Relaxed crystal structures

Hf4ZrN5 (R3m), relaxed in r2SCAN:
{"group": "R3m", "cell": {"a": 3.184, "c": 40.067}, "sites": [["Hf", "3a", 0, 0, 0], ["Hf", "3a", 0, 0, 0.1342], ["Hf", "3a", 0, 0, 0.8672], ["Hf", "3a", 0, 0, 0.6001], ["Zr", "3a", 0, 0, 0.4006], ["N", "3a", 0, 0, 0.6979], ["N", "3a", 0, 0, 0.7699], ["N", "3a", 0, 0, 0.5007], ["N", "3a", 0, 0, 0.2319], ["N", "3a", 0, 0, 0.3018]]}

Hf4ZrN5 (I4/m), relaxed in PBEsol:
{"group": "I4/m", "cell": {"a": 7.137, "c": 4.508}, "sites": [["Hf", "8h", 0.1999, 0.3983, 0], ["Zr", "2a", 0, 0, 0], ["N", "2b", 0, 0, 0.5], ["N", "8h", 0.1012, 0.6956, 0]]}

HfSb (Cmcm), relaxed in r2SCAN:
{"group": "Cmcm", "cell": {"a": 3.79, "b": 10.405, "c": 13.959}, "sites": [["Hf", "4c", 0, 0.1162, 0.25], ["Hf", "8f", 0, 0.4289, 0.108], ["Sb", "4c", 0, 0.8281, 0.25], ["Sb", "8f", 0, 0.1419, 0.0491]]}
